Relaxed surfaces of CaMgO2 (R-3m)

Miller indices refer to the conventional cell with roughly a = 3.2 Å, c = 15.5 Å. A slab's termination, or an adsorbate's site, needn't be the most stable one. Unless it was free, the lattice is the bulk crystal's, which may come from another functional.

A (10-14) slab (7 Ca, 7 Mg and 14 O atoms), relaxed in r2SCAN:
28
Lattice="3.1869 0 0 0 6.3892 0 0 0 28.7038" pbc="T T F"
Ca 1.593 1.594 7.47
O 0 3.34 7.545
O 0 6.295 7.649
Mg 1.593 4.848 7.732
Mg 0 0.036 9.829
Ca 0 3.18 9.828
O 1.593 4.915 9.796
O 1.593 1.498 9.852
O 0 0.125 12.019
Mg 1.593 1.605 12.102
Ca 1.593 4.8 12.09
O 0 3.091 12.168
O 1.593 1.701 14.281
Ca 0 0 14.352
Mg 0 3.195 14.352
O 1.593 4.688 14.422
O 0 3.298 16.536
Ca 1.593 1.589 16.614
Mg 1.593 4.784 16.602
O 0 6.264 16.685
O 1.593 1.474 18.908
Ca 0 3.209 18.876
O 1.593 4.892 18.852
Mg 0 6.353 18.875
Mg 1.593 1.541 20.972
O 0 0.095 21.055
O 0 3.049 21.159
Ca 1.593 4.796 21.233
